Relaxed structures from a DFT study of a W vacancy in a stack of amorphous HfO2 between W(110) electrodes with 6.2 more O per nm²

They can include metastable forms and reference structures, such as a clean host or a free molecule. Learned potentials proposed many of the starting structures, and made any amorphous part.

A periodic cell (Hf52O118W79), relaxed in r2SCAN:
249
Lattice="10.3903 0 0 -0.9665 10.9352 0 -1.0394 0.0606 28.8357" pbc="T T T"
W 0.078 2.013 0.048
W 7.841 2.555 0.029
W 5.123 3.354 0.01
W 7.638 5.355 0.015
W 7.091 10.804 0.035
W 2.483 4.04 0.066
W -0.155 4.791 0.332
W 3.214 10.564 2.143
W 1.526 0.301 2.197
W 9.277 0.977 2.236
W 6.595 1.657 2.236
W 3.946 2.346 2.175
W 6.387 4.383 2.226
W 3.72 5.076 2.231
W 8.769 6.491 2.239
W 6.139 7.128 2.181
W 3.486 7.835 2.18
W 0.814 8.51 2.151
W 8.553 9.178 2.183
W 5.899 9.855 2.16
W 1.31 3 2.259
W 9.017 3.693 2.291
W 1.069 5.794 2.279
W 5.374 0.654 4.421
W 4.915 6.121 4.433
W 4.664 8.863 4.408
W 1.998 9.536 4.445
W 2.712 1.314 4.491
W 0.063 2.009 4.504
W 7.804 2.701 4.477
W 5.13 3.383 4.463
W 2.487 4.055 4.475
W -0.18 4.743 4.479
W 7.553 5.432 4.475
W 2.257 6.812 4.463
W -0.409 7.486 4.47
W 7.346 8.168 4.45
W -0.649 10.217 4.452
W 7.083 10.896 4.451
W 6.591 1.662 6.648
W 3.483 7.815 6.627
W 5.892 9.838 6.621
W 9.283 0.955 6.73
W 3.913 2.359 6.708
W 6.348 4.392 6.715
W 3.705 5.056 6.703
W 0.997 5.74 6.663
W 6.125 7.127 6.673
W 0.769 8.565 6.695
W 8.541 9.168 6.744
W 3.214 10.548 6.688
W 1.532 0.304 6.801
W 1.253 3.032 6.779
W 8.992 3.741 6.753
W 8.782 6.439 6.774
W 2.173 6.833 8.604
W 5.449 0.677 8.709
W 4.932 6.121 8.842
W 7.127 10.85 8.8
W 7.82 2.678 8.856
W 5.155 3.206 8.948
W 2.491 4.074 8.908
W -0.313 7.349 8.885
W 4.742 8.759 8.887
W 2.203 9.554 8.903
W 0.079 2.026 9.035
W 7.325 8.101 8.965
W 2.722 1.249 9.069
W 7.49 5.412 9.057
W -0.115 4.687 9.218
O 3.211 5.893 10.152
O 5.367 10.37 10.161
O 1.081 0.837 10.297
O 8.588 1.315 10.285
O 7.827 9.559 10.266
O 8.204 4.037 10.415
O 5.736 4.894 10.379
O 3.594 3.294 10.482
O 7.903 6.865 10.557
O 3.465 8.636 10.563
O 0.272 3.32 10.773
O 0.117 6.267 10.78
O 2.257 10.894 10.752
Hf 1.836 7.573 11.391
O 0.075 8.71 11.479
Hf 6.822 2.873 11.575
Hf 4.085 4.906 11.823
Hf 3.962 10.372 11.842
Hf 7.078 10.578 11.854
O 6.37 0.969 12.046
Hf 0.563 10.636 11.966
Hf 9.141 7.258 12.138
O -0.444 0.263 12.425
Hf 0.014 2.46 12.539
O 5.536 9.218 12.484
O 2.643 6.223 12.628
O 2.384 9.165 12.749
O 8.361 2.556 12.839
O 5.521 3.648 12.846
O 1.842 1.553 12.911
O 8.012 8.89 12.902
O 5.214 6.136 13.191
O 3.058 3.881 13.283
O 0.138 6.59 13.511
O 7.902 6.461 13.638
O 4.274 0.364 13.695
O 0.04 4.08 13.77
Hf 6.243 7.821 13.757
O 0.322 9.894 14.051
O 7.812 0.144 14.217
Hf 1.746 5.238 14.185
Hf 3.279 2.09 14.278
Hf 8.778 10.222 14.534
O -0.324 1.466 14.56
Hf 5.487 4.759 14.713
Hf 2.258 9.763 14.715
Hf 8.117 2.189 14.881
O 7.398 4.106 14.862
Hf 9.209 5.565 14.92
O 4.601 8.687 14.94
O 7.237 8.85 15.3
O 4.762 2.952 15.493
O 2.008 3.23 15.541
O 3.544 5.502 15.494
O 2.375 0.714 15.65
O 5.9 6.601 15.798
O 2.239 8.003 15.799
Hf 5.631 10.252 15.835
O 0.711 5.602 15.907
O -1.001 7.562 15.986
O 6.774 1.351 16.183
Hf 0.628 1.847 16.367
O 9.276 2.964 16.376
O 3.567 10.46 16.387
O -1.495 10.86 16.48
Hf 4.002 7.34 16.604
O 8.292 5.525 16.817
Hf 7.52 7.476 16.934
Hf 2.813 4.295 17.249
Hf 0.722 7.367 17.172
Hf 5.495 2.381 17.435
O 6.213 9.216 17.448
O 0.69 9.493 17.367
Hf 3.019 0.053 17.635
O 4.891 4.405 17.689
O 2.638 6.292 17.697
O 0.881 3.377 17.793
O 3.498 2.094 17.914
Hf 9.262 4.207 18.046
O 7.32 3.226 18.163
O 1.114 0.952 18.293
O 0.035 5.801 18.436
O 8.686 8.199 18.549
Hf -1.087 10.184 18.454
O 5.825 0.61 18.616
O 4.103 8.445 18.575
O 6.535 6.74 18.679
O 8.463 0.063 19.026
O 1.254 7.806 19.18
O 2.481 4.313 19.312
Hf 6.175 4.8 19.314
Hf 5.751 9.757 19.411
O 2.325 10.675 19.552
Hf 7.742 1.888 19.73
Hf 1.43 2.586 19.734
O -0.771 2.667 19.679
O 8.18 5.111 19.697
O 5.639 2.79 19.803
Hf 1.267 5.824 20.031
Hf 2.769 8.553 20.129
Hf 8.067 7.107 20.202
Hf 4.682 1.103 20.405
O -0.591 9.938 20.355
O 6.645 8.548 20.821
O 3.075 2.226 20.939
O 4.209 9.892 20.869
O 6.878 0.607 20.98
O 2.84 6.641 21.041
O -0.41 6.778 21.009
O 0.804 4.103 21.174
O 5.937 5.3 21.185
O 0.818 1.461 21.605
O 7.775 2.928 21.619
O 1.792 9.213 21.848
Hf 0.102 10.279 22.097
Hf -0.62 3.007 22.217
O 7.737 6.916 22.438
O 4.852 1.128 22.471
O 4.097 8.112 22.808
Hf 6.902 1.359 22.943
Hf 2.425 2.303 22.946
Hf 6.97 4.902 22.893
Hf 6.094 8.15 22.92
Hf 3.466 10.062 22.891
O 9.106 4.803 23.049
Hf 3.297 6.19 23.041
Hf -0.583 6.764 23.017
O 2.639 0.249 23.247
O 8.923 1.302 23.229
O -0.919 8.91 23.183
O 5.699 10.15 23.339
O 3.006 4.215 23.444
O 1.385 6.735 23.502
O 5.392 6.148 23.569
O 6.281 3.202 23.684
O 0.601 2.654 23.868
O 3.62 10.168 24.917
O 0.785 0.128 24.973
O 3.008 2.08 24.986
O 6.181 8.185 25
O 6.75 1.176 25.113
O 7.228 5.309 25.148
O -0.874 7.031 25.067
Hf -0.769 1.42 25.152
O 3.319 6.38 25.211
O 1.074 8.981 25.19
Hf -0.998 9.17 25.3
O 7.808 10.454 25.261
Hf 1.817 10.977 25.397
O 8.669 3.164 25.474
Hf 2.785 4.033 25.648
O 0.933 4.966 25.564
O 4.802 4.338 25.72
Hf 1.404 7.022 25.73
Hf 5.756 10.142 25.66
Hf 6.487 3.144 25.758
Hf 5.446 6.337 25.828
Hf -1.216 5.085 26.188
O -0.09 1.03 27.343
O 0.031 6.641 27.284
O 2.782 0.181 27.396
O 2.422 2.995 27.45
O 7.247 4.11 27.393
O 4.729 7.645 27.358
O -0.68 9.123 27.378
O 4.551 10.418 27.422
O 5.218 2.31 27.459
O 2.081 8.254 27.462
O 6.969 9.659 27.48
O -0.323 3.794 27.648
W 1.676 1.319 28.741
W -1.294 7.486 28.748
W 6.425 8.006 28.735
W 3.7 8.812 28.728
W -1.679 10.332 28.735
W 4.42 0.635 28.763
W 4.071 6.06 28.817
W 1.417 6.737 28.831
W 1.04 9.522 28.75

A periodic cell (Hf52O118W79), relaxed in r2SCAN:
249
Lattice="10.3903 0 0 -0.9665 10.9352 0 -1.0394 0.0606 28.8357" pbc="T T T"
W 7.828 2.564 0.028
W 5.109 3.36 0.013
W 7.626 5.363 0.015
W 2.444 6.682 0.006
W 7.077 10.811 0.04
W 0.064 2.021 0.056
W 2.469 4.046 0.071
W -0.168 4.798 0.336
W 3.203 10.57 2.149
W 1.514 0.307 2.203
W 9.265 0.984 2.239
W 6.584 1.663 2.239
W 3.934 2.351 2.179
W 6.376 4.388 2.227
W 3.708 5.08 2.235
W 8.758 6.496 2.242
W 6.128 7.133 2.185
W 3.475 7.839 2.187
W 0.802 8.516 2.157
W 8.542 9.184 2.188
W 5.887 9.861 2.166
W 1.299 3.006 2.263
W 9.005 3.699 2.293
W 1.057 5.799 2.284
W 5.364 0.658 4.424
W 4.904 6.125 4.436
W 4.653 8.867 4.411
W 1.988 9.54 4.45
W 2.702 1.317 4.495
W 0.053 2.013 4.506
W 7.794 2.705 4.479
W 5.12 3.387 4.465
W 2.476 4.058 4.479
W -0.19 4.747 4.481
W 7.543 5.436 4.476
W 2.246 6.816 4.467
W -0.419 7.49 4.474
W 7.336 8.172 4.452
W -0.659 10.221 4.456
W 7.073 10.9 4.454
W 6.583 1.664 6.648
W 3.473 7.818 6.629
W 5.884 9.842 6.622
W 9.275 0.957 6.731
W 3.905 2.363 6.711
W 6.34 4.395 6.715
W 3.696 5.058 6.705
W 0.987 5.741 6.667
W 6.116 7.13 6.672
W 0.759 8.567 6.699
W 8.532 9.17 6.746
W 3.205 10.55 6.691
W 1.524 0.305 6.804
W 1.245 3.034 6.782
W 8.984 3.743 6.751
W 8.773 6.441 6.773
W 2.164 6.832 8.605
W 5.444 0.68 8.71
W 4.925 6.127 8.838
W 7.121 10.853 8.803
W 7.817 2.681 8.853
W 5.152 3.208 8.948
W 2.484 4.072 8.912
W -0.323 7.346 8.889
W 4.737 8.762 8.885
W 2.198 9.553 8.904
W 0.075 2.019 9.036
W 7.318 8.105 8.962
W 2.716 1.247 9.07
W 7.485 5.413 9.053
W -0.131 4.682 9.219
O 3.204 5.893 10.152
O 5.362 10.37 10.158
O 1.081 0.832 10.299
O 8.586 1.32 10.286
O 7.824 9.56 10.264
O 8.217 4.045 10.409
O 5.739 4.909 10.364
O 3.597 3.297 10.48
O 7.919 6.871 10.545
O 3.464 8.631 10.561
O 0.284 3.317 10.768
O 0.122 6.254 10.78
O 2.262 10.89 10.752
Hf 1.844 7.561 11.393
O 0.081 8.699 11.474
Hf 6.839 2.856 11.567
Hf 4.099 4.904 11.816
Hf 3.968 10.36 11.842
Hf 7.085 10.572 11.862
Hf 0.57 10.622 11.966
O 6.376 0.96 12.05
Hf 9.151 7.248 12.137
O -0.432 0.248 12.417
Hf 0.028 2.447 12.532
O 5.544 9.207 12.48
O 2.657 6.214 12.629
O 2.392 9.152 12.748
O 8.378 2.54 12.828
O 5.543 3.653 12.823
O 1.853 1.542 12.903
O 8.021 8.877 12.901
O 5.227 6.131 13.182
O 3.082 3.869 13.278
O 0.152 6.585 13.511
O 7.916 6.45 13.636
O 4.284 0.35 13.694
O 0.054 4.068 13.763
Hf 6.255 7.81 13.759
O 0.335 9.879 14.047
O 7.829 0.124 14.2
Hf 1.768 5.221 14.183
Hf 3.283 2.076 14.274
Hf 8.791 10.205 14.536
O -0.312 1.445 14.55
Hf 5.497 4.75 14.7
Hf 2.275 9.754 14.716
O 7.408 4.089 14.846
Hf 8.127 2.172 14.867
Hf 9.225 5.554 14.911
O 4.604 8.684 14.931
O 7.251 8.835 15.306
O 4.789 2.922 15.455
O 2.024 3.215 15.535
O 3.558 5.492 15.488
O 2.379 0.694 15.647
O 5.913 6.593 15.778
O 2.265 8.007 15.813
Hf 5.64 10.237 15.822
O 0.736 5.587 15.904
O -0.977 7.558 16.017
O 6.787 1.327 16.164
Hf 0.636 1.82 16.363
O 9.283 2.94 16.356
O 3.58 10.474 16.399
O -1.489 10.84 16.479
Hf 4.036 7.339 16.614
O 8.3 5.511 16.79
Hf 7.534 7.463 16.949
Hf 0.755 7.353 17.177
Hf 2.797 4.301 17.254
Hf 5.484 2.351 17.387
O 6.185 9.202 17.442
O 0.683 9.468 17.388
Hf 3.007 0.036 17.645
O 4.886 4.366 17.66
O 2.676 6.298 17.694
O 0.897 3.354 17.773
O 3.503 2.079 17.918
Hf 9.282 4.191 18.012
O 7.293 3.19 18.133
O 1.11 0.933 18.286
O 0.077 5.773 18.412
Hf -1.105 10.142 18.462
O 5.844 0.652 18.644
O 6.473 6.701 18.619
O 8.601 8.179 18.619
O 4.092 8.467 18.596
O 8.453 0.049 19.027
Hf 6.203 4.761 19.248
O 1.25 7.792 19.204
O 2.448 4.32 19.316
Hf 5.739 9.762 19.412
O -0.77 2.65 19.619
O 8.21 5.075 19.576
O 2.327 10.681 19.558
Hf 7.744 1.887 19.727
Hf 1.407 2.578 19.727
O 5.644 2.842 19.893
Hf 1.223 5.825 20.057
Hf 2.766 8.552 20.15
Hf 7.929 7.011 20.272
O -0.564 9.981 20.348
Hf 4.678 1.127 20.409
O 6.578 8.536 20.835
O 3.053 2.228 20.94
O 4.197 9.919 20.88
O 6.89 0.616 20.996
O -0.489 6.747 21.008
O 6.239 5.524 21.098
O 2.823 6.629 21.058
O 0.773 4.097 21.183
O 0.796 1.488 21.627
O 7.807 2.939 21.621
O 1.781 9.234 21.855
Hf 0.099 10.314 22.097
Hf -0.618 3.027 22.27
O 4.845 1.157 22.477
O 7.742 7 22.541
O 4.059 8.137 22.819
Hf 6.904 1.382 22.939
Hf 6.997 4.952 22.938
Hf 6.058 8.176 22.93
Hf 3.451 10.092 22.896
Hf 2.42 2.324 22.952
Hf -0.592 6.824 23.022
O 9.103 4.845 23.082
Hf 3.265 6.218 23.064
O -0.901 8.953 23.197
O 2.627 0.273 23.257
O 8.919 1.314 23.258
O 5.686 10.171 23.349
O 2.985 4.238 23.446
O 5.365 6.15 23.531
O 1.368 6.775 23.522
O 6.284 3.235 23.669
O 0.602 2.673 23.905
O 3.611 10.195 24.924
O 0.777 0.156 24.999
O 3.016 2.102 24.988
O 6.124 8.198 25.014
O 6.737 1.199 25.113
O 7.212 5.343 25.149
O -0.878 7.061 25.082
Hf -0.785 1.434 25.183
O 3.304 6.397 25.228
O 1.072 9.008 25.21
Hf -0.999 9.197 25.313
O 7.794 10.465 25.275
Hf 2.778 0.068 25.408
O 8.653 3.189 25.468
O 0.92 4.988 25.571
Hf 2.768 4.049 25.658
O 4.788 4.353 25.713
Hf 1.388 7.046 25.747
Hf 5.738 10.162 25.667
Hf 6.469 3.16 25.754
Hf 5.422 6.352 25.846
Hf -1.221 5.104 26.19
O 0.018 6.65 27.296
O 2.77 0.19 27.408
O -0.103 1.038 27.354
O 7.229 4.119 27.389
O 4.708 7.653 27.375
O -0.692 9.132 27.39
O 4.537 10.427 27.429
O 5.205 2.32 27.458
O 2.406 3.002 27.452
O 2.067 8.263 27.475
O 6.954 9.665 27.487
O -0.336 3.804 27.648
W 1.663 1.327 28.75
W 6.412 8.014 28.741
W 3.685 8.821 28.74
W -1.694 10.338 28.745
W 4.408 0.644 28.77
W 4.057 6.066 28.821
W -1.308 7.494 28.756
W 1.026 9.53 28.762

A periodic cell (Hf52O118W79), relaxed in r2SCAN:
249
Lattice="10.3903 0 0 -0.9665 10.9352 0 -1.0394 0.0606 28.8357" pbc="T T T"
W 7.939 2.596 0.039
W 5.227 3.396 0.014
W 7.75 5.392 0.012
W 5.22 6.044 -0.002
W 7.186 10.84 0.035
W 0.173 2.054 0.053
W 2.584 4.082 0.064
W -0.047 4.835 0.35
W 3.321 10.603 2.146
W 1.628 0.341 2.197
W 9.379 1.017 2.245
W 6.704 1.695 2.241
W 4.053 2.385 2.173
W 6.499 4.421 2.232
W 3.829 5.117 2.232
W 6.248 7.168 2.186
W 3.591 7.879 2.18
W 0.916 8.555 2.157
W 8.651 9.22 2.193
W 6.002 9.895 2.164
W 1.415 3.038 2.263
W 9.126 3.737 2.298
W 1.181 5.841 2.285
W 8.874 6.536 2.25
W 5.498 0.695 4.421
W 5.037 6.17 4.433
W 4.778 8.91 4.417
W 2.111 9.586 4.447
W 2.835 1.36 4.48
W 0.178 2.06 4.509
W 7.932 2.736 4.498
W 5.256 3.43 4.457
W 2.607 4.105 4.466
W -0.067 4.795 4.486
W 7.677 5.476 4.489
W 2.367 6.866 4.463
W -0.301 7.536 4.476
W 7.456 8.221 4.47
W -0.536 10.269 4.47
W 7.201 10.943 4.472
W 3.595 7.863 6.626
W 6.724 1.713 6.654
W 4.055 2.4 6.68
W 1.387 3.106 6.73
W 6.482 4.429 6.708
W 3.831 5.109 6.689
W 1.119 5.822 6.665
W 6.232 7.167 6.687
W 0.883 8.633 6.701
W 6.012 9.89 6.668
W 3.339 10.594 6.686
W 1.644 0.367 6.787
W 9.418 1.005 6.793
W 9.131 3.784 6.793
W 8.893 6.493 6.798
W 8.649 9.216 6.768
W 2.294 6.896 8.63
W 5.585 0.681 8.743
W 7.227 10.917 8.844
W 7.954 2.678 8.921
W 5.349 3.293 8.909
W 2.596 4.173 8.856
W 5.025 6.142 8.854
W -0.2 7.421 8.913
W 4.778 8.774 8.903
W 2.237 9.667 8.87
W 3.004 1.415 8.972
W 7.386 8.133 8.993
W 0.389 2.136 9.082
W 7.573 5.412 9.084
W 0.036 4.788 9.204
O 3.324 5.841 10.108
O 5.291 10.32 10.245
O 3.63 3.182 10.339
O 7.777 9.582 10.316
O 5.746 4.813 10.398
O 8.203 4.001 10.467
O 3.327 8.634 10.52
O 0.513 0.948 10.637
O 8.225 1.314 10.552
O 7.805 6.837 10.589
O 1.958 10.929 10.698
O 0.348 3.443 10.76
O 0.041 6.301 10.767
Hf 1.712 7.567 11.418
O -0.062 8.691 11.459
Hf 6.738 2.79 11.557
Hf 4.045 4.859 11.839
Hf 3.758 10.377 11.785
Hf 6.856 10.553 11.907
Hf 0.349 10.624 11.986
O 6.112 0.956 12.115
Hf 9.006 7.242 12.163
Hf -0.157 2.334 12.378
O 2.507 6.131 12.549
O 5.316 9.207 12.535
O 9.731 0.146 12.577
O 2.254 9.124 12.744
O 8.228 2.535 12.883
O 5.464 3.633 12.865
O 7.821 8.818 12.903
O 1.667 1.533 12.957
O 2.989 3.825 13.249
O 5.073 6.109 13.185
O 0.024 6.553 13.484
O 7.772 6.409 13.648
O 4.087 0.324 13.68
O -0.073 4.019 13.701
Hf 6.095 7.8 13.77
Hf 1.591 5.144 14.128
O 0.19 9.841 14.069
O 7.653 0.11 14.248
Hf 3.149 2.052 14.268
O -0.446 1.435 14.576
Hf 8.641 10.178 14.552
Hf 5.391 4.711 14.716
Hf 2.124 9.731 14.716
Hf 8.027 2.158 14.893
O 7.291 4.073 14.91
Hf 9.09 5.502 14.904
O 4.488 8.647 14.995
O 7.107 8.819 15.305
O 4.624 2.935 15.526
O 1.888 3.21 15.515
O 3.441 5.46 15.488
O 2.255 0.69 15.661
O 5.799 6.566 15.802
O 2.127 7.966 15.801
O 0.592 5.577 15.865
O -1.111 7.551 15.949
Hf 5.52 10.231 15.873
O 6.681 1.338 16.211
Hf 0.52 1.825 16.355
O 9.195 2.974 16.377
O 3.462 10.46 16.377
O 8.786 10.849 16.498
Hf 3.882 7.273 16.586
O 8.216 5.51 16.828
Hf 7.43 7.454 16.923
Hf 0.599 7.344 17.143
Hf 2.766 4.236 17.21
O 0.606 9.48 17.344
Hf 5.43 2.374 17.457
O 6.195 9.229 17.477
Hf 2.931 0.043 17.626
O 4.845 4.402 17.693
O 2.514 6.221 17.706
O 0.815 3.365 17.796
O 3.425 2.077 17.921
Hf 9.199 4.198 18.05
O 7.271 3.223 18.183
O 1.039 0.934 18.297
O -0.057 5.801 18.444
Hf -1.15 10.167 18.444
O 8.671 8.17 18.5
O 4.053 8.4 18.543
O 5.777 0.583 18.619
O 6.502 6.738 18.71
O 8.421 0.06 19.055
O 1.214 7.798 19.142
O 2.479 4.265 19.289
Hf 6.115 4.805 19.332
Hf 5.728 9.742 19.42
O 2.276 10.655 19.546
Hf 7.693 1.881 19.734
Hf 1.406 2.562 19.719
O -0.815 2.658 19.721
O 8.12 5.104 19.744
O 5.585 2.767 19.79
Hf 1.288 5.802 19.953
Hf 2.722 8.552 20.087
Hf 8.1 7.11 20.179
Hf 4.648 1.076 20.405
O -0.653 9.866 20.353
O 6.655 8.542 20.821
O 3.054 2.207 20.933
O 4.179 9.863 20.865
O 6.83 0.604 20.987
O 2.824 6.639 21.014
O -0.39 6.762 21.003
O 0.799 4.094 21.139
O 5.816 5.229 21.215
O 0.804 1.425 21.578
O 7.727 2.932 21.622
O 1.779 9.189 21.842
Hf 0.085 10.247 22.069
Hf -0.64 2.997 22.157
O 7.736 6.884 22.41
O 4.823 1.11 22.48
O 4.106 8.093 22.819
Hf 6.874 1.356 22.945
Hf 2.418 2.276 22.929
Hf 6.96 4.878 22.858
Hf 6.107 8.139 22.907
Hf 3.45 10.033 22.889
O 9.107 4.779 23.021
Hf 3.31 6.17 22.998
Hf -0.571 6.733 23.001
O 2.619 0.223 23.248
O 8.905 1.302 23.199
O -0.915 8.888 23.19
O 5.698 10.143 23.336
O 3.017 4.195 23.431
O 1.403 6.712 23.495
O 5.408 6.142 23.574
O 6.272 3.196 23.702
O 0.591 2.631 23.824
O 3.634 10.167 24.918
O 0.795 0.119 25.004
O 3.004 2.072 24.976
O 6.223 8.181 24.988
O 6.788 1.178 25.119
Hf -0.756 1.418 25.096
O 7.249 5.296 25.14
O -0.847 7.009 25.069
O 3.346 6.36 25.198
O 1.094 8.97 25.18
O 7.83 10.444 25.231
Hf -0.979 9.154 25.303
Hf 1.828 10.972 25.395
O 8.712 3.161 25.483
Hf 2.817 4.032 25.613
O 0.962 4.958 25.563
Hf 5.787 10.139 25.641
O 4.827 4.335 25.747
Hf 1.439 7.016 25.713
Hf 6.53 3.154 25.763
Hf 5.479 6.337 25.804
Hf -1.186 5.084 26.197
O 0.096 6.661 27.294
O 2.868 0.211 27.395
O -0.01 1.051 27.367
O 7.324 4.133 27.383
O 4.813 7.662 27.358
O -0.598 9.152 27.384
O 4.633 10.446 27.425
O 5.308 2.333 27.471
O 2.522 3.03 27.457
O 2.167 8.273 27.451
O 7.052 9.689 27.476
O -0.249 3.822 27.658
W 1.773 1.355 28.744
W 6.532 8.048 28.734
W 3.79 8.845 28.722
W 1.138 9.553 28.745
W -1.592 10.367 28.736
W 4.509 0.668 28.764
W 1.514 6.772 28.83
W -1.198 7.534 28.759
